Relaxed surfaces of Si4C4Al5N5 (Cmc21)

Miller indices refer to the conventional cell with roughly a = 3.1 Å, b = 48.1 Å, c = 5.0 Å. A slab's termination, or an adsorbate's site, needn't be the most stable one. Unless it was free, the lattice is the bulk crystal's, which may come from another functional.

A (010) slab (10 Al, 8 C, 10 N and 8 Si atoms), relaxed in r2SCAN+rVV10 with the first 20 atoms held:
36
Lattice="3.0853 0 0 0 5.0171 0 0 0 36.2578" pbc="T T F"
C 0 0.671 12.294
Si 0 2.561 12.261
C 1.543 3.178 13.136
Si 1.543 0.048 13.173
Si 1.543 2.573 14.919
C 1.543 0.678 14.968
Si 0 0.026 15.816
C 0 3.189 15.769
N 0 0.565 17.552
Al 0 2.497 17.599
N 1.543 3.071 18.53
Al 1.543 4.965 18.479
N 1.543 0.56 20.265
Al 1.543 2.466 20.299
N 0 3.068 21.201
Al 0 4.971 21.175
N 0 0.559 22.963
Al 0 2.464 22.985
N 1.543 3.068 23.887
Al 1.543 4.972 23.865
C 0 0.738 7.047
Si 0 2.456 7.193
Si 1.543 0.107 7.772
C 1.543 3.242 7.8
C 1.543 0.669 9.626
Si 1.543 2.547 9.627
Si 0 0.063 10.501
C 0 3.186 10.482
N 1.543 0.563 25.661
Al 1.543 2.475 25.685
Al 0 4.959 26.524
N 0 3.068 26.567
N 0 0.587 28.361
Al 0 2.493 28.439
Al 1.543 4.842 28.999
N 1.543 3.094 29.204

A (190) slab (40 Al, 32 C, 40 N and 32 Si atoms), relaxed in r2SCAN+rVV10:
144
Lattice="5.0171 0 0 0 27.791 0 0 0 22.9059" pbc="T T F"
C 3.222 17.672 7.03
N 3.099 23.915 7.047
N 3.099 2.34 7.074
N 3.123 5.458 7.106
C 3.245 8.465 7.085
C 3.244 11.545 7.085
C 3.244 14.613 7.075
N 3.105 20.826 7.053
N 3.095 27.018 7.05
Al 4.852 2.307 7.231
Al 4.898 5.424 7.231
Al 4.855 20.795 7.212
Al 4.85 23.898 7.234
Al 4.847 27 7.229
Si 4.963 8.495 7.28
Si 4.961 11.57 7.259
Si 4.961 14.645 7.252
Si 4.913 17.703 7.268
Al 2.493 0.778 7.803
N 0.594 3.845 7.844
Al 2.49 3.889 7.813
Si 2.591 6.941 7.833
Si 2.614 10.007 7.822
Si 2.616 13.081 7.821
Si 2.622 16.154 7.818
N 0.6 19.221 7.848
Al 2.525 19.271 7.799
Al 2.499 22.368 7.804
Al 2.495 25.465 7.798
N 0.587 0.755 7.857
C 0.739 6.989 7.896
C 0.733 10.038 7.87
C 0.734 13.11 7.872
C 0.732 16.195 7.894
N 0.591 22.343 7.863
N 0.587 25.451 7.862
N 3.064 0.787 9.685
Al 4.958 0.757 9.697
N 3.072 3.915 9.705
Al 4.993 3.869 9.703
C 3.188 6.923 9.672
Si 0.056 6.957 9.705
Si 0.042 10.032 9.703
C 3.181 10.009 9.677
Si 0.036 13.108 9.703
C 3.177 13.079 9.67
C 3.18 16.13 9.655
Si 0.007 16.169 9.704
Al 4.942 19.245 9.7
N 3.059 19.286 9.688
N 3.063 22.37 9.679
Al 4.955 22.35 9.703
N 3.064 25.469 9.676
Al 4.957 25.453 9.702
N 0.561 2.294 10.536
Al 2.459 2.337 10.544
Si 2.57 8.473 10.55
Si 2.579 14.62 10.549
N 0.56 17.671 10.537
Al 2.496 17.716 10.549
Al 2.465 20.824 10.548
Al 2.466 23.919 10.542
Al 2.464 27.019 10.542
Si 2.542 5.412 10.554
C 0.685 5.452 10.582
C 0.679 8.501 10.564
Si 2.572 11.548 10.551
C 0.679 11.573 10.562
C 0.68 14.659 10.574
N 0.554 20.793 10.551
N 0.557 23.902 10.554
N 0.557 27 10.55
C 3.189 5.379 12.332
C 3.188 8.465 12.344
C 3.188 11.537 12.342
C 3.194 14.586 12.324
Al 5.005 2.322 12.357
N 3.069 2.367 12.369
Si 0.07 5.418 12.357
Si 0.063 8.49 12.355
Si 0.061 11.565 12.356
Si 0.034 14.626 12.352
N 3.069 17.744 12.37
Al 4.968 17.701 12.362
N 3.065 20.829 12.356
Al 4.973 20.81 12.364
N 3.065 23.927 12.352
Al 4.975 23.91 12.364
N 3.063 27.036 12.355
Al 4.973 27.005 12.358
N 0.55 0.752 13.218
Al 2.433 0.793 13.206
Si 2.515 3.869 13.202
Si 2.545 6.93 13.203
C 0.668 6.959 13.236
C 0.672 10.029 13.229
Si 2.55 10.006 13.203
C 0.68 13.115 13.234
Si 2.565 13.081 13.201
N 0.563 16.123 13.201
Al 2.484 16.169 13.203
N 0.556 19.252 13.221
Al 2.449 19.281 13.209
N 0.555 22.36 13.23
Al 2.448 22.376 13.204
N 0.554 25.459 13.227
Al 2.446 25.479 13.203
C 0.671 3.908 13.251
C 3.241 3.843 15.012
C 3.242 6.928 15.034
C 3.242 10 15.036
C 3.247 13.049 15.01
N 3.096 19.283 15.049
N 3.096 22.379 15.043
N 3.099 25.487 15.043
Al 0.017 0.768 15.106
N 3.109 0.817 15.058
Si 0.114 3.885 15.088
Si 0.108 6.957 15.085
Si 0.106 10.031 15.084
Si 0.082 13.097 15.073
Al 4.998 16.149 15.093
N 3.103 16.193 15.062
Al 5.001 19.26 15.103
Al 5.003 22.365 15.108
Al 5.007 25.461 15.102
Si 2.405 2.336 15.638
Si 2.453 8.469 15.647
Si 2.455 11.543 15.626
Si 2.452 5.394 15.654
Al 2.389 14.614 15.675
Al 2.344 17.731 15.675
Al 2.339 20.83 15.677
Al 2.341 23.931 15.672
Al 2.346 27.034 15.694
C 0.735 5.425 15.831
C 0.736 8.493 15.821
C 0.736 11.573 15.821
N 0.614 14.58 15.8
N 0.59 17.698 15.832
C 0.713 2.366 15.876
N 0.587 20.811 15.856
N 0.59 23.914 15.859
N 0.596 27.003 15.853

A (010) slab (10 Al, 8 C, 10 N and 8 Si atoms), relaxed in r2SCAN+rVV10 with the first 20 atoms held:
36
Lattice="3.0853 0 0 0 5.0171 0 0 0 36.2321" pbc="T T F"
N 0 0.562 12.317
Al 0 2.456 12.368
Al 1.543 5.005 13.248
N 1.543 3.073 13.295
Si 1.543 2.534 15.031
C 1.543 0.68 15.078
Si 0 0.065 15.928
C 0 3.186 15.879
C 0 0.669 17.711
Si 0 2.557 17.674
Si 1.543 0.052 18.585
C 1.543 3.18 18.552
Si 1.543 2.561 20.332
C 1.543 0.671 20.366
Si 0 0.048 21.244
C 0 3.178 21.207
C 0 0.678 23.039
Si 0 2.573 22.99
C 1.543 3.189 23.84
Si 1.543 0.026 23.887
N 0 0.585 7.013
Al 0 2.332 7.227
Al 1.543 5.002 7.779
N 1.543 3.094 7.869
N 1.543 0.56 9.648
Al 1.543 2.449 9.706
Al 0 4.987 10.533
N 0 3.073 10.577
N 1.543 0.57 25.626
Al 1.543 2.507 25.687
Al 0 4.951 26.513
N 0 3.07 26.604
N 0 0.584 28.345
Al 0 2.493 28.46
Al 1.543 4.836 28.997
N 1.543 3.091 29.232

A (170) slab (40 Al, 32 C, 40 N and 32 Si atoms), relaxed in r2SCAN+rVV10:
144
Lattice="5.0171 0 0 0 26.3853 0 0 0 25.6146" pbc="T T F"
N 3.113 17.87 6.963
Al 4.875 17.926 7.17
N 3.105 14.76 7.286
Al 4.858 14.753 7.448
C 3.221 11.599 7.604
N 0.605 19.453 7.733
Si 4.915 11.655 7.826
Al 2.376 19.254 7.82
N 0.585 16.369 7.92
Al 2.499 16.372 7.866
C 3.244 8.547 7.971
Si 4.962 8.597 8.138
N 0.597 13.236 8.235
Al 2.526 13.28 8.185
C 3.245 5.487 8.309
Si 4.962 5.529 8.475
Si 2.622 10.163 8.54
C 3.244 2.416 8.636
C 0.731 10.213 8.607
Si 4.963 2.466 8.822
C 0.733 7.131 8.917
Si 2.616 7.097 8.871
N 3.121 25.807 8.972
Al 4.897 25.787 9.103
Si 2.614 4.031 9.201
C 0.732 4.067 9.243
N 3.098 22.694 9.262
Al 4.859 22.677 9.43
Si 2.59 0.975 9.538
N 3.079 19.643 9.492
Al 4.978 19.643 9.452
C 0.737 1.031 9.593
N 3.061 16.571 9.739
Al 4.961 16.559 9.763
Al 2.488 24.32 9.837
N 0.592 24.278 9.874
Al 4.941 13.445 10.075
N 3.057 13.485 10.062
Al 2.471 21.27 10.213
N 0.575 21.222 10.252
C 3.178 10.328 10.37
Si 0.006 10.374 10.41
N 0.556 18.169 10.515
Al 2.464 18.169 10.523
Si 0.036 7.32 10.738
C 3.176 7.286 10.711
N 0.553 15.079 10.76
Al 2.467 15.108 10.759
C 3.179 4.225 11.045
Si 0.041 4.251 11.067
N 0.559 11.961 11.074
Al 2.497 12.007 11.083
C 3.187 1.145 11.368
Si 0.056 1.185 11.397
Si 2.578 8.916 11.418
C 0.679 8.959 11.437
Si 2.571 5.851 11.747
N 3.07 24.532 11.719
Al 4.994 24.487 11.726
C 0.678 5.878 11.754
N 3.064 21.414 12.037
Al 4.964 21.38 12.041
C 0.678 2.815 12.084
Si 2.569 2.783 12.075
Al 4.967 18.333 12.292
N 3.065 18.351 12.3
Si 2.541 26.116 12.404
C 0.684 26.16 12.425
N 3.063 15.288 12.551
Al 4.964 15.263 12.555
N 0.558 23.007 12.725
Al 2.455 23.055 12.731
N 3.066 12.218 12.89
Al 4.964 12.17 12.883
N 0.555 19.936 13.064
Al 2.455 19.962 13.06
Si 0.033 9.108 13.211
C 3.192 9.064 13.189
N 0.556 16.874 13.314
Al 2.458 16.891 13.322
C 3.186 6.025 13.531
Si 0.06 6.056 13.54
N 0.555 13.811 13.578
Al 2.455 13.844 13.574
Si 0.063 2.988 13.867
C 3.186 2.961 13.861
N 0.561 10.692 13.895
Al 2.485 10.738 13.889
C 0.678 7.694 14.246
Si 2.564 7.654 14.218
Si 0.069 26.308 14.197
C 3.187 26.265 14.178
Si 2.55 4.588 14.547
Al 5.005 23.218 14.532
N 3.067 23.263 14.54
C 0.671 4.614 14.569
Si 2.544 1.519 14.876
C 0.667 1.553 14.904
N 3.062 20.146 14.855
Al 4.975 20.116 14.856
N 3.064 17.055 15.1
Al 4.973 17.055 15.091
C 0.669 24.897 15.244
Si 2.514 24.851 15.205
N 3.084 14.003 15.363
Al 4.98 13.954 15.402
Al 2.433 21.779 15.54
N 0.548 21.74 15.552
N 3.101 10.946 15.741
Al 4.996 10.905 15.778
N 0.552 18.653 15.876
Al 2.453 18.666 15.851
C 3.246 7.808 16.022
Si 0.081 7.864 16.077
N 0.571 15.582 16.122
Al 2.35 12.548 16.184
Al 2.469 15.582 16.163
Si 0.105 4.808 16.414
C 3.241 4.772 16.372
N 0.59 12.53 16.352
Al 2.389 9.437 16.511
N 0.613 9.418 16.642
Si 0.108 1.742 16.743
C 3.241 1.708 16.698
Si 2.455 6.373 16.792
C 0.736 6.423 16.979
C 3.239 25.011 17.008
Si 2.454 3.31 17.14
Si 0.113 25.062 17.074
C 0.736 3.352 17.305
Al 0.017 21.944 17.429
N 3.106 21.989 17.38
Si 2.453 0.242 17.477
C 0.735 0.292 17.643
N 3.093 18.855 17.694
Al 5.008 18.853 17.749
Al 4.884 15.971 17.794
Si 2.406 23.569 17.789
N 3.114 15.772 17.882
C 0.712 23.626 18.01
Al 2.35 20.471 18.167
N 0.597 20.465 18.328
Al 2.366 17.298 18.444
N 0.604 17.355 18.652

A (150) slab (40 Al, 32 C, 40 N and 32 Si atoms), relaxed in r2SCAN+rVV10:
144
Lattice="5.0171 0 0 0 25.2798 0 0 0 27.2222" pbc="T T F"
N 3.122 9.202 6.921
Al 4.882 9.26 7.108
N 0.614 10.833 7.51
C 3.222 6.079 7.609
Al 2.385 10.671 7.613
Si 4.916 6.169 7.829
N 0.595 7.784 8.046
Al 2.527 7.811 7.991
C 3.243 3.086 8.333
Si 4.961 3.154 8.488
N 3.109 14.303 8.634
Si 2.621 4.76 8.706
C 0.729 4.817 8.765
Al 4.879 14.384 8.832
C 3.243 0.076 9.022
Si 4.961 0.137 9.178
N 3.08 11.272 9.222
Al 4.98 11.271 9.183
N 0.6 15.974 9.199
Al 2.371 15.791 9.31
Si 2.615 1.743 9.39
C 0.731 1.782 9.429
Al 2.473 12.967 9.744
C 3.243 22.338 9.7
N 3.057 8.253 9.838
N 0.568 12.948 9.78
Al 4.95 8.22 9.859
Si 4.963 22.409 9.881
C 0.73 24.05 10.111
Si 2.613 24.009 10.074
N 0.553 9.911 10.413
Al 2.463 9.925 10.425
N 3.119 19.392 10.381
C 3.176 5.134 10.505
Si 0.005 5.184 10.537
Al 4.903 19.384 10.521
Si 2.588 21.009 10.76
C 0.735 21.068 10.809
Al 4.981 16.347 10.893
N 3.078 16.367 10.934
N 0.559 6.841 11.015
Al 2.499 6.889 11.018
C 3.173 2.142 11.194
Si 0.034 2.179 11.217
N 3.062 13.321 11.542
N 0.578 17.997 11.498
Al 2.466 18.068 11.464
Al 4.969 13.308 11.555
Si 2.578 3.846 11.707
C 0.678 3.892 11.719
Si 0.04 24.442 11.903
C 3.177 24.413 11.885
N 0.554 15.003 12.118
Al 2.46 15.013 12.13
N 3.064 10.306 12.168
Al 4.966 10.285 12.161
Si 2.57 0.834 12.391
C 0.676 0.861 12.394
Si 0.056 21.425 12.588
C 3.185 21.383 12.562
N 0.556 11.975 12.735
Al 2.46 11.995 12.732
Al 4.958 7.248 12.783
N 3.067 7.301 12.785
C 0.676 23.128 13.078
Si 2.567 23.096 13.073
N 0.557 8.94 13.345
N 3.07 18.439 13.266
Al 4.998 18.388 13.268
C 3.189 4.196 13.447
Al 2.462 8.974 13.358
Si 0.029 4.237 13.461
C 0.68 20.143 13.776
Si 2.538 20.101 13.761
N 3.065 15.398 13.877
Al 4.971 15.365 13.865
N 0.561 5.9 13.956
Al 2.489 5.95 13.954
Si 0.059 1.242 14.149
C 3.184 1.21 14.144
N 0.558 17.037 14.437
Al 2.45 17.09 14.439
Al 4.969 12.343 14.49
N 3.065 12.364 14.487
Si 2.564 2.913 14.634
C 0.677 2.956 14.66
Si 0.061 23.505 14.831
C 3.184 23.477 14.828
N 3.062 9.336 15.104
Al 4.969 9.325 15.092
N 0.556 14.033 15.054
Al 2.457 14.053 15.061
C 0.669 25.205 15.338
Si 2.548 25.176 15.319
C 3.186 20.446 15.503
Si 0.069 20.492 15.515
N 3.086 6.341 15.724
N 0.553 11.018 15.68
Al 2.461 11.031 15.668
Al 4.974 6.27 15.759
C 0.665 22.196 16.028
Si 2.542 22.16 16.005
Al 5.007 17.449 16.204
N 3.067 17.497 16.207
N 0.57 7.971 16.288
Al 2.473 7.991 16.329
C 3.243 3.27 16.413
Si 0.079 3.329 16.463
Al 2.394 4.955 16.701
C 0.668 19.204 16.717
Si 2.514 19.154 16.685
N 0.611 4.946 16.841
N 3.062 14.428 16.809
Al 4.972 14.413 16.797
Si 0.104 0.329 17.149
C 3.239 0.289 17.112
Si 2.454 1.93 17.341
N 3.077 11.39 17.442
N 0.548 16.085 17.385
Al 2.441 16.118 17.363
C 0.734 2.001 17.522
Al 4.982 11.371 17.478
Si 0.107 22.595 17.832
C 3.239 22.556 17.793
Al 4.88 8.547 17.912
N 3.109 8.364 18.023
N 0.572 13.066 18
Al 2.472 13.068 18.04
Si 2.453 24.201 18.044
C 0.735 24.262 18.201
Al 2.37 9.955 18.39
C 3.237 19.522 18.457
Si 0.112 19.579 18.516
N 0.6 10.036 18.588
Si 2.453 21.185 18.734
C 0.734 21.253 18.89
Al 0.018 16.527 19.232
N 3.103 16.555 19.176
Si 2.407 18.169 19.393
Al 4.893 13.668 19.609
C 0.713 18.26 19.614
N 3.122 13.505 19.712
Al 2.373 15.078 20.114
N 0.613 15.136 20.301

A (010) slab (10 Al, 8 C, 10 N and 8 Si atoms), relaxed in r2SCAN+rVV10:
36
Lattice="3.0853 0 0 0 5.0171 0 0 0 36.2474" pbc="T T F"
C 0 0.733 7.083
Si 0 2.452 7.214
Si 1.543 0.099 7.799
C 1.543 3.238 7.805
Si 1.543 2.555 9.644
C 1.543 0.673 9.675
Si 0 0.035 10.51
C 0 3.192 10.465
N 0 0.559 12.259
Al 0 2.488 12.302
N 1.543 3.066 13.226
Al 1.543 4.961 13.18
N 1.543 0.555 14.967
Al 1.543 2.46 14.998
N 0 3.063 15.899
Al 0 4.966 15.875
N 0 0.554 17.664
Al 0 2.459 17.683
N 1.543 3.063 18.584
Al 1.543 4.967 18.565
N 1.543 0.554 20.349
Al 1.543 2.458 20.372
Al 0 4.969 21.249
N 0 3.063 21.28
N 0 0.558 23.021
Al 0 2.453 23.068
Al 1.543 4.996 23.946
N 1.543 3.068 23.988
Si 1.543 2.544 25.737
C 1.543 0.683 25.783
Si 0 0.046 26.603
C 0 3.181 26.573
C 0 0.73 28.443
Si 0 2.608 28.448
Si 1.543 4.96 29.033
C 1.543 3.241 29.165

A (010) slab (20 Al, 16 C, 20 N and 16 Si atoms), relaxed in r2SCAN+rVV10 with the first 40 atoms held:
72
Lattice="3.0853 0 0 0 5.0171 0 0 0 60.3321" pbc="T T F"
N 0 0.565 17.552
Al 0 2.497 17.599
N 1.543 3.071 18.53
Al 1.543 4.965 18.479
N 1.543 0.56 20.265
Al 1.543 2.466 20.299
N 0 3.068 21.201
Al 0 4.971 21.175
N 0 0.559 22.963
Al 0 2.464 22.985
N 1.543 3.068 23.887
Al 1.543 4.972 23.865
N 1.543 0.56 25.649
Al 1.543 2.462 25.675
N 0 3.069 26.585
Al 0 4.975 26.551
N 0 0.562 28.32
Al 0 2.456 28.371
N 1.543 3.073 29.298
Al 1.543 5.005 29.251
Si 1.543 2.534 31.034
C 1.543 0.68 31.081
Si 0 0.065 31.931
C 0 3.186 31.882
C 0 0.669 33.714
Si 0 2.557 33.677
Si 1.543 0.052 34.589
C 1.543 3.18 34.555
Si 1.543 2.561 36.336
C 1.543 0.671 36.369
Si 0 0.048 37.247
C 0 3.178 37.211
C 0 0.678 39.042
Si 0 2.573 38.994
C 1.543 3.189 39.843
Si 1.543 0.026 39.89
N 1.543 0.565 41.626
Al 1.543 2.497 41.673
N 0 3.071 42.604
Al 0 4.965 42.553
C 0 0.737 7.046
Si 0 2.456 7.195
Si 1.543 0.106 7.772
C 1.543 3.242 7.803
C 1.543 0.668 9.625
Si 1.543 2.545 9.631
Si 0 0.061 10.499
C 0 3.184 10.486
C 0 0.671 12.291
Si 0 2.559 12.268
C 1.543 3.179 13.137
Si 1.543 0.05 13.17
Si 1.543 2.573 14.921
C 1.543 0.678 14.967
Si 0 0.026 15.815
C 0 3.189 15.769
N 0 0.56 44.341
Al 0 2.466 44.373
Al 1.543 4.97 45.249
N 1.543 3.068 45.273
N 1.543 0.559 47.041
Al 1.543 2.465 47.057
Al 0 4.969 47.936
N 0 3.068 47.952
N 0 0.563 49.731
Al 0 2.474 49.752
N 1.543 3.068 50.633
Al 1.543 4.959 50.593
N 1.543 0.589 52.429
Al 1.543 2.495 52.507
Al 0 4.845 53.068
N 0 3.096 53.271

A (010) slab (20 Al, 16 C, 20 N and 16 Si atoms), relaxed in r2SCAN+rVV10 with the first 40 atoms held:
72
Lattice="3.0853 0 0 0 5.0171 0 0 0 60.3064" pbc="T T F"
C 0 0.669 17.711
Si 0 2.557 17.674
Si 1.543 0.052 18.585
C 1.543 3.18 18.552
Si 1.543 2.561 20.332
C 1.543 0.671 20.366
Si 0 0.048 21.244
C 0 3.178 21.207
C 0 0.678 23.039
Si 0 2.573 22.99
C 1.543 3.189 23.84
Si 1.543 0.026 23.887
N 1.543 0.565 25.623
Al 1.543 2.497 25.67
Al 0 4.965 26.55
N 0 3.071 26.601
N 0 0.56 28.336
Al 0 2.466 28.371
Al 1.543 4.971 29.246
N 1.543 3.068 29.272
N 1.543 0.559 31.034
Al 1.543 2.464 31.056
Al 0 4.972 31.936
N 0 3.068 31.958
N 0 0.56 33.72
Al 0 2.462 33.746
Al 1.543 4.975 34.622
N 1.543 3.069 34.656
N 1.543 0.562 36.392
Al 1.543 2.456 36.443
Al 0 5.005 37.322
N 0 3.073 37.369
Si 0 2.534 39.105
C 0 0.68 39.152
Si 1.543 0.065 40.002
C 1.543 3.186 39.953
Si 1.543 2.557 41.748
C 1.543 0.669 41.785
C 0 3.18 42.627
Si 0 0.052 42.66
N 0 0.583 7.015
Al 0 2.33 7.23
Al 1.543 5 7.781
N 1.543 3.093 7.872
N 1.543 0.558 9.65
Al 1.543 2.448 9.71
Al 0 4.984 10.534
N 0 3.071 10.582
N 0 0.562 12.317
Al 0 2.453 12.375
Al 1.543 5.006 13.245
N 1.543 3.073 13.294
Si 1.543 2.534 15.032
C 1.543 0.68 15.077
Si 0 0.065 15.927
C 0 3.186 15.879
C 0 0.67 44.44
Si 0 2.56 44.407
Si 1.543 0.047 45.317
C 1.543 3.177 45.283
C 1.543 0.676 47.113
Si 1.543 2.573 47.068
C 0 3.186 47.918
Si 0 0.021 47.954
N 0 0.565 49.696
Al 0 2.501 49.763
Al 1.543 4.947 50.584
N 1.543 3.065 50.679
N 1.543 0.578 52.417
Al 1.543 2.487 52.534
Al 0 4.829 53.069
N 0 3.084 53.306
